Relaxed crystal structures

Sm3NS3 (Pnma), relaxed in r2SCAN:
{"group": "Pnma", "cell": {"a": 12.175, "b": 3.949, "c": 13.037}, "sites": [["Sm", "4c", 0.0454, 0.25, 0.1466], ["Sm", "4c", 0.0732, 0.25, 0.6299], ["Sm", "4c", 0.2154, 0.25, 0.863], ["N", "4c", 0.0399, 0.25, 0.798], ["S", "4c", 0.0888, 0.25, 0.3955], ["S", "4c", 0.274, 0.25, 0.1933], ["S", "4c", 0.3655, 0.25, 0.4927]]}
